Relaxed structures: Im-3m Nb(110) on P21/m V2O5(001)

9 cells of Nb(110) on 3 of V2O5(001), with [3-31] along [1-10]; the film is strained by +0.8% and −4.4% in the plane and +2.6% along its normal. The learned potential PET-MAD placed the film on the substrate, for up to three pairs of terminations. DFT then relaxed up to 6 Å on each side of the interface, with the rest of the substrate held and the rest of the film rigid, and the same atoms of each slab alone.

The interface (Nb45O90V36), relaxed in r2SCAN+rVV10:
171
Lattice="3.549 6.2482 0 -7.0981 6.2482 0 0 0 44.8" pbc="T T F"
O -0.884 1.88 6.712
O -4.433 8.128 6.712
O -0.884 8.128 6.712
O -4.438 5.883 8.094
O -0.889 5.883 8.094
O 2.66 5.883 8.094
V -0.886 1.484 8.216
V -4.435 7.732 8.216
V -0.886 7.732 8.216
O -6.213 7.757 8.829
O -2.664 7.757 8.829
O 0.885 7.757 8.829
O -0.89 3.382 8.958
O -4.439 9.631 8.958
O -0.889 9.631 8.958
V -4.439 4.907 9.514
V -0.89 4.907 9.514
V 2.659 4.907 9.514
O -2.664 5.21 9.975
O 0.885 5.21 9.975
O -2.664 11.458 9.975
O -0.89 0.82 10.457
O -4.44 7.068 10.457
O -0.89 7.068 10.457
V -6.214 7.382 10.902
V -2.665 7.382 10.902
V 0.884 7.382 10.902
O -2.664 2.663 11.431
O 0.885 2.663 11.431
O -2.664 8.911 11.431
O -4.439 4.529 11.603
O -0.89 4.529 11.603
O -4.439 10.777 11.603
V -2.665 4.567 12.207
V 0.884 4.567 12.207
V -2.665 10.815 12.207
O -6.211 6.4 12.334
O -2.662 6.4 12.334
O 0.887 6.4 12.334
O -0.887 1.953 13.704
O -2.662 4.147 13.714
O 0.887 4.147 13.714
O -4.436 8.201 13.704
O -0.887 8.201 13.704
O -2.662 10.395 13.714
O -4.436 5.948 15.085
O -0.887 5.948 15.085
O 2.662 5.948 15.085
V -0.887 1.554 15.229
V -4.436 7.802 15.229
V -0.887 7.802 15.229
O -6.211 7.808 15.829
O -2.662 7.808 15.829
O 0.887 7.808 15.829
O -0.887 3.425 15.984
O -4.436 9.673 15.984
O -0.887 9.673 15.984
V -4.436 4.974 16.515
V -0.887 4.974 16.515
V 2.662 4.974 16.515
O -2.662 5.287 16.986
O 0.887 5.287 16.986
O -2.662 11.535 16.986
O -0.887 0.85 17.429
O -4.436 7.098 17.429
O -0.887 7.098 17.429
V -6.211 7.411 17.9
V -2.662 7.411 17.9
V 0.887 7.411 17.9
O -2.662 2.712 18.432
O 0.887 2.712 18.432
O -2.662 8.96 18.432
O -4.436 4.577 18.586
O -0.887 4.577 18.586
O -4.436 10.826 18.586
V -2.662 4.583 19.186
V 0.887 4.583 19.186
V -2.662 10.831 19.186
O -6.211 6.437 19.33
O -2.662 6.437 19.33
O 0.887 6.437 19.33
O -0.887 1.99 20.701
O -2.662 4.184 20.711
O 0.887 4.184 20.711
O -4.436 8.238 20.701
O -0.887 8.238 20.701
O -2.662 10.432 20.711
O -0.959 5.935 22.131
V -0.945 1.687 22.228
O -4.391 6 22.157
V -0.875 7.944 22.228
V -4.404 7.96 22.221
O 2.641 5.976 22.308
O -6.209 7.71 22.821
O 0.838 7.691 22.914
O -0.95 3.395 23.031
O -2.644 7.739 22.954
O -4.431 9.653 23.018
O -0.882 9.68 22.964
V -4.42 5.014 23.475
V -0.933 5.023 23.488
V 2.639 4.959 23.636
O 0.793 5.159 24.236
O -2.716 5.121 24.311
O -2.562 11.453 24.268
V -6.223 7.366 24.607
O -0.923 6.734 24.708
O 2.66 6.947 24.716
O -4.428 6.994 24.807
V -2.639 7.299 24.783
V 0.866 7.208 24.878
O 0.777 2.683 25.167
O -2.831 2.602 25.368
O -2.361 8.903 25.374
O -4.445 10.718 25.59
V -2.685 10.506 26.025
V -2.774 4.236 26.069
V 0.922 4.232 26.154
O -0.92 4.414 26.512
O -4.476 4.702 26.719
O 0.925 6.313 26.747
O -2.379 6.473 27.194
O -6.613 6.075 27.291
O 0.919 2.721 27.509
O -3.482 9.579 27.538
O -2.719 3.25 27.737
Nb -0.544 5.794 28.326
Nb 2.271 6.468 28.364
Nb -0.849 3.086 28.48
Nb -2.852 7.917 28.524
Nb -3.261 5.093 28.661
Nb -5.602 7.341 28.698
Nb -2.305 10.864 28.708
Nb 2.039 3.867 28.786
Nb -0.255 8.463 28.999
Nb 0.357 2.091 31.016
Nb 0.683 4.838 30.995
Nb -4.393 6.246 31.037
Nb -1.681 6.824 31.018
Nb 1.135 7.567 31.017
Nb -3.614 11.826 31.019
Nb -2.046 4.085 31.053
Nb -3.993 9.011 31.089
Nb -1.259 9.701 31.129
Nb -0.857 3.093 33.446
Nb 1.903 3.787 33.446
Nb -3.223 5.176 33.446
Nb -0.463 5.87 33.446
Nb 2.297 6.564 33.446
Nb -5.589 7.259 33.446
Nb -2.829 7.953 33.446
Nb -0.069 8.647 33.446
Nb -2.435 10.73 33.446
Nb 0.325 2.055 35.834
Nb -2.041 4.138 35.834
Nb 0.719 4.832 35.834
Nb -4.407 6.221 35.834
Nb -1.647 6.915 35.834
Nb 1.113 7.609 35.834
Nb -4.013 8.998 35.834
Nb -1.253 9.692 35.834
Nb -3.619 11.775 35.834
Nb -0.861 3.098 38.117
Nb 1.9 3.792 38.117
Nb -3.227 5.181 38.117
Nb -0.466 5.875 38.117
Nb 2.294 6.569 38.117
Nb -5.593 7.264 38.117
Nb -2.832 7.958 38.117
Nb -0.072 8.652 38.117
Nb -2.438 10.735 38.117

The strained slab of Im-3m Nb(110) alone (Nb45), relaxed in r2SCAN+rVV10:
45
Lattice="3.549 6.2482 0 -7.0981 6.2482 0 0 0 22.4" pbc="T T F"
Nb -0.863 3.115 6.535
Nb 1.899 3.811 6.532
Nb -3.231 5.197 6.534
Nb -0.47 5.891 6.532
Nb 2.291 6.585 6.534
Nb -5.599 7.28 6.533
Nb -2.836 7.974 6.533
Nb -0.079 8.665 6.533
Nb -2.441 10.75 6.532
Nb 0.325 2.068 8.815
Nb -2.042 4.15 8.813
Nb 0.72 4.845 8.813
Nb -4.407 6.234 8.814
Nb -1.647 6.927 8.814
Nb 1.113 7.621 8.814
Nb -4.013 9.011 8.813
Nb -1.253 9.704 8.814
Nb -3.619 11.787 8.814
Nb -0.854 3.103 11.197
Nb 1.906 3.797 11.197
Nb -3.22 5.185 11.197
Nb -0.46 5.88 11.197
Nb 2.301 6.574 11.197
Nb -5.586 7.268 11.197
Nb -2.826 7.962 11.197
Nb -0.065 8.656 11.197
Nb -2.431 10.739 11.197
Nb 0.328 2.065 13.585
Nb -2.038 4.147 13.585
Nb 0.722 4.842 13.585
Nb -4.404 6.23 13.585
Nb -1.644 6.924 13.585
Nb 1.117 7.619 13.585
Nb -4.01 9.007 13.585
Nb -1.249 9.701 13.585
Nb -3.615 11.784 13.585
Nb -0.858 3.107 15.868
Nb 1.903 3.802 15.868
Nb -3.224 5.19 15.868
Nb -0.463 5.885 15.868
Nb 2.297 6.579 15.868
Nb -5.59 7.273 15.868
Nb -2.829 7.967 15.868
Nb -0.069 8.662 15.868
Nb -2.435 10.744 15.868
